Relaxed point defects in Zr2Ca2Ag3AuO8 (P2)

Each is one defect in a periodic cell, named by the atoms that it adds and removes. Nearby atoms may have rearranged, and its site needn't be the most stable one. Unless it was free, the lattice is the bulk crystal's, which may come from another functional.

O in place of one Zr atom (Ag12Au4Ca8O33Zr7, charge -6), loosely relaxed in r2SCAN:
64
Lattice="4.7939 -6.8539 5.5525 4.7939 6.8539 5.5525 -3.476 0 11.0523" pbc="T T T"
O 0.477 0.456 2.196
Au 2.333 -2.419 2.714
Ag 2.414 0.72 2.876
O -0.501 -0.694 4.829
Ag 1.448 -0.649 5.46
Zr 4.731 0.952 5.593
Ag 1.447 2.461 5.61
Ca 4.719 4.377 5.57
O 3.38 -0.48 5.941
O 3.618 -4.395 5.968
O 3.432 2.527 6.07
Ca 4.738 -2.248 6.299
O 5.966 -4.102 6.982
O 5.459 1.029 7.431
O -1.368 0.739 7.514
O 5.149 4.364 7.882
Ca 4.032 -4.366 8.331
Ag 0.557 0.82 8.32
Ca 3.9 2.417 8.349
Zr 3.829 5.943 8.295
Au 0.362 -2.759 8.443
O 4.561 -2.253 8.469
O 2.606 4.345 8.844
O 2.061 -3.479 9.013
O 2.394 0.92 9.217
Ca 3.392 -2.226 10.317
O -2.191 -0.68 10.382
O 4.4 2.516 10.606
O 4.259 -4.449 10.681
Ag 0.023 2.53 10.804
O 4.474 -0.378 10.921
Zr 2.902 -5.9 11.029
Ag -0.2 -0.777 11.038
Ag 6.417 2.49 11.025
Zr 3.055 0.97 11.108
Ca 3.153 4.355 11.153
Ag 6.4 -0.55 11.324
O 1.541 -4.624 11.648
O 1.873 2.617 11.655
O 1.755 -0.656 11.754
O 8.357 -0.635 11.82
O 3.364 0.877 13.289
O 3.313 4.654 13.437
O 3.508 -2.28 13.463
Ca 2.106 -4.105 13.726
Zr 2.179 -0.783 13.842
Au 5.444 -2.396 13.923
Ag 5.376 1.102 13.908
Ca 2.056 2.724 13.854
Zr 2.026 6.179 13.873
O 0.808 -2.271 14.172
O 0.698 4.672 14.358
O 7.357 0.595 14.533
O 0.921 0.816 14.497
O 2.981 -4.7 15.609
O 2.554 -0.702 15.97
O 2.467 2.592 16.034
Ag 4.527 -0.779 16.585
Ag 4.426 2.503 16.585
Zr 1.69 -5.685 16.748
O 6.467 -0.723 17.317
Au 3.92 -3.096 19.011
Ag 3.778 1.03 19.413
O 5.684 0.899 20.188

O in place of one Zr atom (Ag12Au4Ca8O33Zr7, charge -1, atomic moments summing to 0.9 μB), loosely relaxed in r2SCAN:
64
Lattice="4.7939 -6.8539 5.5525 4.7939 6.8539 5.5525 -3.476 0 11.0523" pbc="T T T"
O 0.493 0.646 2.446
Au 2.374 -2.406 2.845
Ag 2.432 0.7 2.92
O -0.485 -0.765 4.894
Ag 1.484 -0.752 5.552
Zr 4.796 0.965 5.554
Ag 1.524 2.44 5.552
Ca 4.792 4.416 5.551
O 3.67 -4.395 5.941
O 3.512 2.445 6.019
O 3.466 -0.674 6.23
O 5.169 0.741 7.635
O -1.317 0.773 7.61
O 5.241 -2.341 7.827
O 5.233 4.419 7.89
Au 0.673 -2.443 8.248
Ca 4.089 -4.336 8.315
Zr 3.865 -0.846 8.313
Ag 0.647 0.723 8.262
Ca 3.861 2.607 8.302
Zr 3.925 6.04 8.266
O 2.641 -2.449 8.731
O 2.58 4.422 8.848
O 2.594 0.715 9.004
O -1.985 -0.936 10.211
O 4.324 -0.758 10.362
O 4.345 -4.458 10.598
O 4.383 2.324 10.574
Ag 6.484 2.239 10.68
Ag -0.141 -0.871 11.022
Zr 3.059 -6.019 11.077
Ca 3.057 -2.621 11.078
Zr 3.058 0.875 11.082
Ca 3.043 4.25 11.073
Ag 6.238 -0.874 11.152
Ag -0.379 2.226 11.478
O 1.775 -4.453 11.551
O 1.724 2.319 11.582
O 1.781 -0.754 11.79
O 8.085 -0.944 11.948
O 3.518 0.708 13.155
O 3.526 4.421 13.296
O 3.464 -2.448 13.428
Ca 2.016 -4.336 13.835
Zr 2.232 -0.846 13.84
Au 5.435 -2.436 13.899
Ag 5.468 0.727 13.889
Ca 2.252 2.606 13.851
Zr 2.191 6.036 13.889
O 0.868 -2.343 14.336
O 0.879 4.421 14.264
O 0.94 0.746 14.525
O 7.43 0.776 14.547
O 2.644 -0.676 15.92
O 2.603 2.44 16.134
O 2.437 -4.404 16.208
O 1.312 -5.252 16.587
Ca 1.322 -2.391 16.607
Ag 4.621 -0.738 16.612
Ag 4.596 2.449 16.586
O 6.592 -0.756 17.258
Ag 3.677 0.698 19.231
Au 3.735 -2.408 19.311
O 5.618 0.645 19.693

O in place of one Zr atom (Ag12Au4Ca8O33Zr7, charge -3, atomic moments summing to 0.9 μB), loosely relaxed in r2SCAN:
64
Lattice="4.7939 -6.8539 5.5525 4.7939 6.8539 5.5525 -3.476 0 11.0523" pbc="T T T"
O 0.478 0.684 2.074
O -0.505 -0.738 4.829
Ag 1.476 -0.718 5.449
Ag 1.58 2.429 5.547
Ca 4.608 -2.48 5.57
Zr 4.793 0.863 5.614
O 3.44 -0.588 5.854
O 3.557 2.49 6.024
O 3.504 -4.496 6.06
O 5.428 0.965 7.481
O 5.575 -2.873 7.563
O -1.326 0.766 7.569
O 5.24 4.454 7.898
Ca 4.062 -4.306 8.327
Au 0.474 -2.647 8.301
Ag 0.607 0.84 8.307
Ca 3.943 2.465 8.311
Zr 3.928 5.986 8.304
O 3.324 -2.11 8.686
O 2.626 4.459 8.715
O 2.265 -3.048 9.014
O 2.425 1.002 9.143
O -2.122 -0.68 10.326
O 4.386 -4.503 10.614
O 4.327 2.491 10.602
O 4.44 -0.557 10.827
Zr 3.011 -5.927 11.042
Ca 3.275 -2.467 11.036
Zr 3.069 0.882 11.007
Ca 2.957 4.275 11.018
Ag -0.169 -0.74 11.051
Ag 6.301 2.439 11.129
Ag -0.221 2.48 11.074
Ag 6.396 -0.696 11.214
O 1.802 -4.402 11.573
O 1.741 2.465 11.637
O 1.778 -0.746 11.753
O 8.384 -0.736 11.773
O 3.451 0.796 13.231
O 3.414 4.55 13.272
O 3.505 -2.362 13.391
Ca 2.198 -4.198 13.824
Au -1.064 -2.401 13.817
Au 5.454 -2.398 13.849
Zr 2.197 -0.762 13.828
Ag -1.035 0.757 13.816
Ag 5.444 0.804 13.83
Ca 2.171 2.62 13.836
Zr 2.174 6.09 13.824
O 0.887 -2.365 14.266
O 0.924 4.557 14.388
O 7.432 0.724 14.517
O 0.927 0.782 14.451
O 2.607 -0.75 15.892
O 2.645 2.448 16.033
O 2.588 -4.41 16.078
Zr 1.372 -5.929 16.612
Ag 4.547 -0.757 16.609
Ag 4.614 2.458 16.568
Ca 1.438 4.272 16.642
O 6.506 -0.67 17.31
Au 3.842 -2.52 19.319
Ag 3.777 0.849 19.353
O 5.705 0.786 20.093

O in place of one Zr atom (Ag12Au4Ca8O33Zr7, charge -5, atomic moments summing to 0.8 μB), relaxed in r2SCAN:
64
Lattice="4.7939 -6.8539 5.5525 4.7939 6.8539 5.5525 -3.476 0 11.0523" pbc="T T T"
O 0.484 0.496 2.185
Au 2.339 -2.407 2.804
Ag 2.433 0.736 2.859
O -0.533 -0.716 4.832
Ag 1.422 -0.645 5.469
Zr 4.768 0.958 5.595
Ag 1.522 2.452 5.586
Ca 4.794 4.373 5.584
O 3.364 -0.426 5.898
O 3.584 -4.436 5.971
Ca 4.588 -2.291 6.107
O 3.501 2.551 6.055
O 5.886 -3.927 7.057
O -1.386 0.772 7.546
O 5.448 0.989 7.457
O 5.162 4.399 7.911
Ca 4.03 -4.366 8.349
Ag 0.555 0.816 8.326
Ca 3.895 2.428 8.339
Zr 3.829 5.96 8.284
Au 0.432 -2.67 8.357
Ag 7.238 0.954 8.382
O 4.187 -2.159 8.455
O 2.571 4.383 8.8
O 2.194 -3.221 8.904
O 2.382 0.962 9.215
O -2.171 -0.667 10.376
O 4.371 2.496 10.605
O 4.34 -4.5 10.651
Ca 3.253 -2.381 10.7
O 4.45 -0.481 10.888
Ag -0.013 2.486 10.856
Ag -0.192 -0.761 11.043
Ag 6.38 2.461 11.039
Zr 2.959 -5.917 11.06
Zr 3.067 0.922 11.08
Ca 3.069 4.325 11.112
Ag 6.398 -0.593 11.276
O 1.719 -4.416 11.531
O 1.848 2.552 11.679
O 1.753 -0.705 11.777
O 8.366 -0.637 11.805
O 3.468 -2.328 13.329
O 3.411 0.83 13.291
O 3.346 4.649 13.387
Ca 2.052 -4.125 13.738
Au 5.405 -2.416 13.862
Zr 2.18 -0.785 13.865
Ag 5.402 0.881 13.879
Ca 2.145 2.697 13.866
Zr 2.049 6.161 13.884
O 0.812 -2.278 14.316
O 0.762 4.631 14.368
O 7.376 0.665 14.536
O 0.947 0.824 14.481
O 2.921 -4.639 15.663
O 2.555 -0.736 15.969
O 2.565 2.569 16.057
Ag 4.546 2.548 16.537
Ag 4.514 -0.783 16.624
Zr 1.666 -5.696 16.754
O 6.458 -0.671 17.324
Au 3.935 -3.065 19.034
O 5.676 0.871 20.19

O in place of one Au atom (Ag12Au3Ca8O33Zr8, charge +1), loosely relaxed in r2SCAN:
64
Lattice="4.7939 -6.8539 5.5525 4.7939 6.8539 5.5525 -3.476 0 11.0523" pbc="T T T"
O 0.432 0.718 2.075
Au 2.39 -2.422 2.794
O -0.409 -0.729 4.824
Ag 1.516 2.424 5.371
Ca 4.752 4.272 5.505
Ag 1.547 -0.8 5.569
O 3.528 -4.442 6.036
O 3.464 2.353 5.979
O 3.536 -0.784 6.263
O -1.296 0.73 7.583
O 5.2 0.739 7.645
O 5.233 4.454 7.851
O 5.272 -2.395 8.029
Ca 3.904 -4.315 8.315
Au 0.682 -2.337 8.263
Zr 3.832 -0.745 8.34
Ag 0.635 0.756 8.301
Ag 7.169 0.859 8.344
Ca 3.899 2.611 8.288
Zr 3.937 6.013 8.301
O 6.299 -2.961 8.815
O 2.639 -2.382 8.755
O 2.607 4.478 8.752
O 2.597 0.757 9.01
O -2.177 -0.705 10.363
O 4.352 -0.708 10.37
O 4.324 -4.454 10.596
O 4.357 2.402 10.569
Ag -0.174 2.366 10.983
Ag 6.348 2.404 11.045
Zr 3.058 -6.012 11.1
Ca 3.069 -2.571 11.075
Ag 6.312 -0.752 11.091
Ag -0.219 -0.737 11.068
Zr 3.098 0.898 11.126
Ca 3.056 4.28 11.067
O 1.794 -4.456 11.535
O 1.79 2.387 11.546
O 1.753 -0.719 11.759
O 8.278 -0.718 11.791
O 3.489 0.721 13.174
O 3.536 4.492 13.339
O 3.489 -2.373 13.384
Ca 2.214 -4.291 13.834
Au 5.444 -2.385 13.844
Zr 2.15 -0.848 13.829
Ag -1.076 0.701 13.824
Ag 5.466 0.706 13.845
Ca 2.177 2.619 13.848
Zr 2.082 5.946 13.847
O 0.873 -2.412 14.316
O 0.968 4.449 14.325
O 0.887 0.719 14.531
O 7.424 0.713 14.549
O 2.615 -0.747 15.901
O 2.62 -4.468 16.118
O 2.612 2.374 16.146
Ag 4.617 -0.728 16.493
Zr 1.33 -5.985 16.596
Ca 1.353 -2.605 16.595
Zr 1.346 0.868 16.598
Ag 4.6 2.357 16.626
O 6.54 -0.727 17.294
O 5.661 0.751 20.076

O in place of one Au atom (Ag12Au3Ca8O33Zr8, charge -1), loosely relaxed in r2SCAN:
64
Lattice="4.7939 -6.8539 5.5525 4.7939 6.8539 5.5525 -3.476 0 11.0523" pbc="T T T"
O 0.438 0.657 2.07
Au 2.39 -2.407 2.819
Ag 2.399 0.706 2.779
O -0.431 -0.734 4.829
Ag 1.546 -0.795 5.55
Ca 4.76 4.282 5.53
Zr 4.789 0.88 5.571
Ag 1.521 2.369 5.623
O 3.553 -4.436 6.053
O 3.513 2.387 6.071
O 3.523 -0.736 6.259
O 6.047 -3.393 7.542
O -1.307 0.746 7.597
O 5.214 0.766 7.655
O 5.226 4.466 7.882
O 5.296 -2.215 7.992
Ca 4.051 -4.242 8.334
Au 0.675 -2.374 8.29
Ag 0.646 0.765 8.313
Ca 3.926 2.598 8.335
Zr 3.901 6.023 8.304
Zr 3.92 -0.813 8.352
Ag 7.167 0.837 8.356
O 2.627 -2.376 8.798
O 2.599 4.461 8.778
O 2.623 0.732 9.013
O -2.18 -0.72 10.378
O 4.335 -0.709 10.43
O 4.351 -4.444 10.62
O 4.353 2.391 10.61
Ag -0.186 2.38 10.983
Zr 3.091 -5.977 11.107
Ca 3.052 -2.583 11.084
Ag -0.213 -0.756 11.068
Zr 3.059 0.895 11.115
Ag 6.358 2.439 11.086
Ca 3.067 4.278 11.085
Ag 6.276 -0.714 11.185
O 1.776 -4.462 11.535
O 1.78 2.404 11.575
O 1.752 -0.722 11.79
O 8.263 -0.723 11.796
O 3.483 0.733 13.185
O 3.524 4.482 13.347
O 3.473 -2.388 13.396
Ca 2.137 -4.288 13.813
Au 5.432 -2.406 13.869
Zr 2.165 -0.843 13.865
Ag 5.468 0.767 13.868
Ca 2.16 2.627 13.862
Zr 2.088 5.945 13.865
O 0.875 -2.384 14.357
O 0.954 4.465 14.352
O 0.888 0.731 14.544
O 7.449 0.757 14.548
O 2.642 -0.713 15.92
O 2.632 -4.528 16.004
O 2.592 2.388 16.141
Ag 4.635 -0.716 16.533
Zr 1.345 -5.966 16.606
Ag 4.583 2.414 16.604
Ca 1.479 -2.605 16.7
O 6.562 -0.726 17.307
O 5.644 0.727 20.087

O in place of one Au atom (Ag12Au3Ca8O33Zr8, charge -3), loosely relaxed in r2SCAN:
64
Lattice="4.7939 -6.8539 5.5525 4.7939 6.8539 5.5525 -3.476 0 11.0523" pbc="T T T"
O 0.419 0.712 2.159
Au 2.37 -2.499 2.819
Ag 2.383 0.681 2.817
O -0.353 -0.729 4.789
Ag 1.568 -0.776 5.52
Ag 1.514 2.378 5.549
Ca 4.846 -2.609 5.625
Zr 4.783 0.835 5.582
O 3.497 2.36 6.032
O 3.532 -4.472 6.073
O 3.496 -0.768 6.236
O -1.394 0.677 7.621
O 5.116 0.73 7.654
O 5.091 -2.444 7.868
O 5.195 4.403 7.935
Ca 3.853 -4.26 8.333
Au 0.543 -2.36 8.318
Zr 3.983 -0.946 8.325
Ag 0.552 0.658 8.349
Ca 3.818 2.524 8.302
Zr 3.889 6.005 8.316
Ag 7.123 1.165 8.379
O 2.507 -2.371 8.841
O 2.596 4.436 8.781
O 2.532 0.689 9.038
O 4.346 -0.772 10.419
O -2.264 -0.734 10.376
O 4.37 2.285 10.55
O 4.339 -4.458 10.588
Ag -0.274 -0.787 10.981
Ag 6.369 2.357 11.024
Ca 3.025 -2.619 11.086
Zr 3.02 0.833 11.065
Ag -0.121 2.437 11.066
Ca 3.213 4.239 11.099
Zr 3.091 -6.046 11.15
Ag 6.308 -0.761 11.16
O 1.81 -4.491 11.604
O 1.847 2.399 11.596
O 1.691 -0.758 11.757
O 8.294 -0.739 11.821
O 3.477 0.65 13.152
O 3.417 4.489 13.317
O 3.473 -2.398 13.38
Zr 1.573 5.92 13.702
Zr 2.125 -0.864 13.846
Ca 2.253 -4.322 13.898
Au 5.434 -2.422 13.855
Ag 5.441 0.661 13.872
Ca 2.285 2.594 13.899
O 0.864 -2.451 14.309
O 0.874 0.723 14.519
O 0.971 4.227 14.505
O 7.415 0.702 14.552
O 2.545 -0.764 15.863
O 2.683 -4.428 16.196
O 2.642 2.293 16.203
Ag 4.654 -0.854 16.325
Zr 1.414 -5.986 16.633
Ca 1.376 4.236 16.633
Ag 4.618 2.323 16.701
O 6.718 -0.822 17.057
O 4.58 -0.716 18.553
O 5.677 0.927 20.242

O in place of one Au atom (Ag12Au3Ca8O33Zr8, charge -2, atomic moments summing to 0.9 μB), loosely relaxed in r2SCAN:
64
Lattice="4.7939 -6.8539 5.5525 4.7939 6.8539 5.5525 -3.476 0 11.0523" pbc="T T T"
O 0.425 0.697 2.169
Au 2.356 -2.468 2.809
Ag 2.389 0.653 2.848
O -0.362 -0.733 4.799
Ag 1.57 -0.775 5.535
Ca 4.843 -2.605 5.622
Ag 1.528 2.338 5.572
O 3.519 2.342 6.033
O 3.549 -4.485 6.084
O 3.513 -0.747 6.235
O -1.433 0.668 7.633
O 5.157 0.727 7.683
O 5.105 -2.437 7.868
O 5.188 4.408 7.904
Ca 3.871 -4.263 8.345
Au 0.548 -2.368 8.343
Zr 3.963 -0.954 8.318
Ag 0.542 0.66 8.344
Ca 3.823 2.524 8.304
Zr 3.878 5.986 8.321
Ag 7.06 0.968 8.594
O 2.513 -2.39 8.848
O 2.586 4.426 8.795
O 2.531 0.689 9.034
O -2.256 -0.731 10.331
O 4.34 -0.774 10.417
O 4.349 -4.487 10.613
O 4.386 2.272 10.559
Ag -0.266 -0.809 10.972
Ag -0.124 2.418 11.003
Zr 3.089 -6.043 11.136
Ca 3.039 -2.626 11.1
Zr 3.017 0.828 11.065
Ag 6.373 2.356 11.073
Ca 3.253 4.216 11.117
Ag 6.296 -0.746 11.172
O 1.803 -4.502 11.576
O 1.837 2.402 11.575
O 1.699 -0.764 11.766
O 8.286 -0.734 11.828
O 3.466 0.67 13.162
O 3.46 -2.416 13.402
O 3.411 4.505 13.358
Zr 1.697 5.961 13.717
Zr 2.126 -0.858 13.848
Ca 2.163 -4.32 13.876
Au 5.424 -2.44 13.862
Ag 5.436 0.703 13.855
Ca 2.207 2.613 13.875
O 0.844 -2.426 14.318
O 0.895 4.332 14.42
O 0.884 0.711 14.55
O 7.4 0.697 14.566
O 2.612 -0.768 15.878
O 2.67 -4.443 16.155
O 2.627 2.343 16.163
Ag 4.722 -0.955 16.289
Ag 4.619 2.384 16.613
Ca 1.323 4.251 16.593
Zr 1.437 -5.992 16.672
Zr 1.367 0.837 16.65
O 6.705 -0.883 17.083
O 4.669 -0.385 18.353
O 5.609 0.861 20.27

Ag in place of one O atom (Ag13Au4Ca8O31Zr8, charge +1), loosely relaxed in r2SCAN:
64
Lattice="4.7939 -6.8539 5.5525 4.7939 6.8539 5.5525 -3.476 0 11.0523" pbc="T T T"
O 0.318 0.822 2.105
Au 2.39 -2.39 2.77
Ag 2.311 0.832 2.813
O -0.397 -0.729 4.825
Ag 1.594 -0.896 5.544
Ca 4.707 4.277 5.497
O 3.516 -4.407 5.924
Ag 1.429 2.092 5.975
O 3.49 2.342 6.064
O 3.599 -0.79 6.282
O -1.288 0.748 7.596
O 5.235 0.798 7.642
O 5.238 4.49 7.82
Ca 3.363 -4.415 8.153
Au 0.736 -2.335 8.212
Zr 3.944 -0.685 8.348
Ca 3.951 2.637 8.302
Zr 3.938 6.007 8.309
Ag 0.632 0.721 8.377
O 2.723 -2.321 8.701
O 2.603 4.469 8.735
O 2.642 0.74 8.965
Ag 5.806 -3.343 9.307
O -2.196 -0.72 10.379
O 4.352 -0.701 10.39
O 4.333 -4.474 10.485
O 4.326 2.41 10.564
Ag 6.338 2.497 10.912
Ca 3.038 -2.569 11.042
Zr 3.082 -6.014 11.112
Ag 6.323 -0.762 11.081
Ag -0.237 -0.747 11.066
Zr 3.048 0.926 11.104
Ag -0.207 2.494 11.092
Ca 3.052 4.292 11.063
O 1.805 -4.465 11.516
O 1.784 2.428 11.571
O 1.743 -0.708 11.712
O 8.277 -0.694 11.794
O 3.448 0.744 13.141
O 3.47 -2.354 13.343
O 3.569 4.513 13.348
Ca 2.187 -4.271 13.811
Au 5.436 -2.414 13.804
Zr 2.115 -0.826 13.789
Ag 5.371 0.613 13.887
Ca 2.208 2.635 13.852
Zr 2.14 5.98 13.859
O 0.87 -2.392 14.293
O 0.949 4.482 14.279
O 0.84 0.75 14.516
O 7.31 0.593 14.606
O 2.64 -0.69 15.82
O 2.623 -4.463 16.082
O 2.594 2.407 16.131
Ag 4.63 -0.718 16.459
Zr 1.357 -5.962 16.597
Ca 1.396 -2.58 16.551
Zr 1.339 0.89 16.575
Ag 4.594 2.43 16.606
O 6.542 -0.71 17.299
Au 3.571 -1.97 18.671
Ag 3.734 0.821 19.379
O 5.693 0.75 20.07

Ag in place of one O atom (Ag13Au4Ca8O31Zr8, charge +3), relaxed in r2SCAN:
64
Lattice="4.7939 -6.8539 5.5525 4.7939 6.8539 5.5525 -3.476 0 11.0523" pbc="T T T"
Au 2.342 -2.425 2.868
Ag 2.629 2.038 3.271
O -0.509 -0.817 4.773
Ag 1.472 -0.853 5.524
Zr 4.763 0.843 5.546
Ca 4.804 -2.592 5.569
Ag 1.483 2.416 5.723
O 3.51 -4.486 6.102
O 3.505 2.409 6.072
O 3.454 -0.742 6.233
O -1.285 0.705 7.581
O 5.202 0.691 7.613
O 5.221 -2.374 7.864
O 5.189 4.558 7.924
Au 0.678 -2.466 8.222
Ag 0.696 0.775 8.225
Ca 3.837 -4.204 8.335
Zr 3.883 -0.83 8.306
Ca 4.022 2.514 8.363
Zr 3.615 5.811 8.389
O 2.6 -2.403 8.77
O 2.508 4.248 8.815
O 2.622 0.734 9.001
O -2.224 -0.67 10.35
O 4.366 -0.743 10.374
Ag -0.01 -1.007 10.482
O 4.363 -4.51 10.568
O 4.311 2.362 10.657
Zr 3.065 -6 11.071
Ca 3.096 -2.597 11.083
Zr 3.035 0.823 11.096
Ca 2.97 4.174 11.117
Ag 6.326 -0.701 11.156
Ag -0.296 2.26 11.22
Ag 6.289 2.403 11.187
O 1.792 -4.495 11.525
O 1.703 2.305 11.627
O 1.729 -0.785 11.737
O 8.373 -0.631 11.887
Ag -1.207 -0.034 12.645
O 3.469 0.658 13.171
O 3.441 -2.389 13.38
O 3.508 4.433 13.358
Ca 2.234 -4.265 13.792
Au 5.367 -2.482 13.844
Zr 2.099 -0.86 13.815
Ag 5.448 0.704 13.833
Zr 2.236 5.976 13.777
Ca 2.297 2.537 13.882
O 0.828 -2.454 14.323
O 0.868 4.502 14.299
O 0.836 0.703 14.507
O 7.449 0.723 14.494
O 2.58 -0.744 15.886
O 2.546 -4.591 16.175
O 2.584 2.371 16.156
Zr 1.089 -5.983 16.299
Ag 4.555 -0.763 16.596
Ag 4.589 2.385 16.602
Ca 1.352 4.268 16.628
O 6.536 -0.754 17.306
Ag 3.691 0.748 19.231
Au 3.7 -2.26 19.36
O 5.646 0.763 19.888

Ag in place of one O atom (Ag13Au4Ca8O31Zr8, charge -1), loosely relaxed in r2SCAN:
64
Lattice="4.7939 -6.8539 5.5525 4.7939 6.8539 5.5525 -3.476 0 11.0523" pbc="T T T"
O 0.396 0.754 2.02
Au 2.378 -2.338 2.781
O -0.384 -0.707 4.814
Ca 4.719 4.273 5.51
Ag 1.587 -0.924 5.572
Ag 1.492 2.166 5.692
O 3.532 -4.39 6.029
O 3.491 2.34 6.058
O 3.597 -0.851 6.283
O -1.331 0.801 7.589
O 5.174 0.772 7.637
O 5.235 4.491 7.825
Au 0.768 -2.36 8.199
Ca 3.851 -4.336 8.276
Ag 0.597 0.871 8.336
Ca 3.969 2.65 8.31
Zr 3.961 6.052 8.271
Zr 3.843 -0.63 8.363
Ag 7.029 -0.278 8.591
O 2.751 -2.372 8.703
O 2.6 4.508 8.743
O 2.589 0.845 8.975
Ag 5.94 -2.514 9.681
O -2.196 -0.719 10.374
O 4.157 -0.643 10.465
O 4.344 -4.454 10.571
O 4.359 2.427 10.58
Ag -0.199 2.529 10.773
Zr 3.088 -6.004 11.093
Ca 2.996 -2.554 11.056
Ag -0.269 -0.656 11.115
Zr 3.029 0.961 11.141
Ag 6.341 2.513 11.078
Ca 3.079 4.308 11.058
O 1.761 -4.47 11.426
Ag 6.177 -0.419 11.404
O 1.801 2.472 11.549
O 1.693 -0.664 11.777
O 8.278 -0.735 11.809
O 3.477 0.762 13.185
O 3.595 4.496 13.343
O 3.438 -2.396 13.358
Ag -0.996 1.243 13.527
Ca 1.97 -4.306 13.712
Au 5.413 -2.397 13.838
Zr 2.139 -0.807 13.831
Ca 2.182 2.629 13.845
Zr 2.145 5.977 13.848
Ag 5.42 0.758 13.945
O 0.849 -2.354 14.293
O 1.012 4.463 14.33
O 0.873 0.743 14.535
O 7.416 0.724 14.547
O 2.505 -4.568 15.855
O 2.622 -0.7 15.86
O 2.576 2.394 16.131
Zr 1.269 -5.984 16.516
Ca 1.443 -2.629 16.522
Ag 4.627 -0.971 16.538
Ag 4.577 2.399 16.492
Zr 1.341 0.857 16.604
O 6.597 -0.721 17.296
Au 3.679 -2.847 18.419
O 5.576 0.632 20.015

Ag in place of one O atom (Ag13Au4Ca8O31Zr8, charge -3), loosely relaxed in r2SCAN:
64
Lattice="4.7939 -6.8539 5.5525 4.7939 6.8539 5.5525 -3.476 0 11.0523" pbc="T T T"
O 0.301 0.68 2.064
Au 2.325 -2.432 2.919
O -0.365 -0.7 4.811
Zr 4.756 -5.993 5.53
Zr 4.688 0.853 5.533
Ag 1.524 2.446 5.465
Ag 1.584 -0.943 5.596
O 3.486 2.458 6.026
O 3.586 -4.357 6.058
O 3.591 -0.913 6.302
O 5 0.862 7.63
O -1.336 0.8 7.661
O 5.172 4.432 7.975
Ca 3.745 -4.349 8.324
Au 0.677 -2.378 8.278
Ca 3.758 2.631 8.311
Zr 3.898 6.033 8.31
Zr 3.849 -0.678 8.372
Ag 0.6 0.807 8.359
O 2.649 -2.36 8.774
O 2.51 4.516 8.809
Ag 5.991 -2.557 8.877
O 2.556 0.78 9.082
O -2.159 -0.686 10.403
O 4.238 -0.677 10.492
O 4.412 2.399 10.568
O 4.296 -4.453 10.654
Ag -0.131 2.299 10.768
Ag -0.213 -0.674 11.043
Ag 6.342 -0.743 10.963
Ag 6.408 2.49 11.026
Zr 3.086 -6 11.14
Ca 3.058 -2.564 11.106
Ca 3.145 4.289 11.112
Zr 3.124 0.919 11.193
O 1.744 -4.467 11.508
O 1.879 2.428 11.528
O 8.276 -0.805 11.792
O 1.715 -0.693 11.762
O 3.412 0.735 13.248
O 3.363 -2.375 13.421
O 3.511 4.449 13.404
Ag -1.203 1.824 13.638
Ca 2.018 -4.301 13.8
Au 5.33 -2.391 13.905
Zr 1.96 -0.812 13.863
Ag 5.391 0.722 13.894
Ca 2.045 2.593 13.853
Zr 2.041 5.978 13.862
O 0.801 -2.429 14.421
O 0.716 0.718 14.522
O 7.352 0.693 14.598
O 1.048 4.452 14.562
O 2.499 -0.642 15.818
O 2.562 -4.588 15.95
O 2.576 2.297 16.13
Ag 4.696 -0.666 16.31
Ag 4.561 2.296 16.568
Ca 1.687 -2.619 16.694
Ca 1.466 4.258 16.701
O 6.762 -0.738 17.33
Au 4.377 -2.602 18.126
Ag 3.63 -0.121 19.088
O 5.604 0.687 20.088

Ag in place of one O atom (Ag13Au4Ca8O31Zr8, charge +2, atomic moments summing to 0.6 μB), relaxed in r2SCAN:
64
Lattice="4.7939 -6.8539 5.5525 4.7939 6.8539 5.5525 -3.476 0 11.0523" pbc="T T T"
Au 2.364 -2.524 2.841
Ag 2.494 1.945 3.26
O -0.492 -0.811 4.779
Ag 1.498 -0.802 5.482
Zr 4.779 0.848 5.534
Ag 1.478 2.432 5.757
O 3.528 -4.489 6.115
O 3.505 2.398 6.069
O 3.462 -0.738 6.223
O -1.285 0.696 7.568
O 5.21 0.691 7.616
O 5.237 -2.353 7.849
O 5.198 4.486 7.896
Ag 0.687 0.737 8.244
Ca 3.94 -4.224 8.347
Au 0.678 -2.439 8.278
Zr 3.883 -0.836 8.299
Ca 4.002 2.511 8.348
Zr 3.686 5.84 8.368
O 2.622 -2.425 8.766
O 2.538 4.299 8.798
O 2.622 0.726 9.001
O -2.219 -0.71 10.311
O 4.364 -0.749 10.368
O 4.35 -4.491 10.608
O 4.331 2.359 10.636
Ag -0.101 -0.896 10.69
Zr 3.06 -6 11.059
Ca 3.068 -2.592 11.072
Ag 6.327 -0.724 11.144
Zr 3.047 0.835 11.094
Ca 3.001 4.182 11.106
Ag -0.299 2.243 11.239
Ag 6.312 2.386 11.17
O 1.785 -4.498 11.523
O 1.731 2.318 11.61
O 1.73 -0.771 11.734
O 8.366 -0.65 11.86
Ag -1.624 -0.076 12.812
O 3.48 0.664 13.165
O 3.458 -2.364 13.367
O 3.514 4.44 13.365
Ca 2.259 -4.261 13.787
Au 5.39 -2.443 13.821
Zr 2.091 -0.844 13.819
Ag 5.47 0.715 13.816
Zr 2.227 5.973 13.769
Ca 2.27 2.542 13.868
O 0.849 -2.461 14.306
O 0.879 4.48 14.278
O 0.88 0.729 14.519
O 7.476 0.73 14.483
O 2.588 -0.756 15.89
O 2.548 -4.542 16.094
O 2.586 2.385 16.15
Zr 1.146 -5.963 16.333
Ca 1.33 -2.594 16.608
Ag 4.561 -0.775 16.59
Ag 4.583 2.395 16.609
Ca 1.324 4.259 16.601
O 6.544 -0.757 17.284
Au 3.717 -2.274 19.347
Ag 3.697 0.762 19.265
O 5.662 0.757 19.914
